Relaxed crystal structures

Ta3H2 (Cccm), relaxed in r2SCAN+rVV10:
{"group": "Cccm", "cell": {"a": 3.436, "b": 4.721, "c": 14.429}, "sites": [["Ta", "4e", 0.25, 0.25, 0], ["Ta", "8k", 0.25, 0.25, 0.328], ["H", "8i", 0, 0, 0.0855]]}

Ta3N2 (P63/mmc), relaxed in r2SCAN+rVV10:
{"group": "P6_3/mmc", "cell": {"a": 2.925, "c": 16.527}, "sites": [["Ta", "2c", "1/3", "2/3", 0.25], ["Ta", "4f", "1/3", "2/3", 0.0752], ["N", "4f", "1/3", "2/3", 0.6641]]}

Ta3N2 (R-3m), relaxed in r2SCAN+rVV10:
{"group": "R-3m", "cell": {"a": 3.07, "c": 22.421}, "sites": [["Ta", "3a", 0, 0, 0], ["Ta", "6c", 0, 0, 0.2202], ["N", "6c", 0, 0, 0.3911]]}

Ta3Se2 (I4/mmm), relaxed in PBEsol:
{"group": "I4/mmm", "cell": {"a": 3.363, "c": 16.931}, "sites": [["Ta", "2a", 0, 0, 0], ["Ta", "4e", 0, 0, 0.4087], ["Se", "4e", 0, 0, 0.165]]}

Ta3Si2 (P4/mbm), relaxed in r2SCAN+rVV10:
{"group": "P4/mbm", "cell": {"a": 6.668, "c": 3.49}, "sites": [["Ta", "2a", 0, 0, 0], ["Ta", "4h", 0.1708, 0.6708, 0.5], ["Si", "4g", 0.372, 0.872, 0]]}
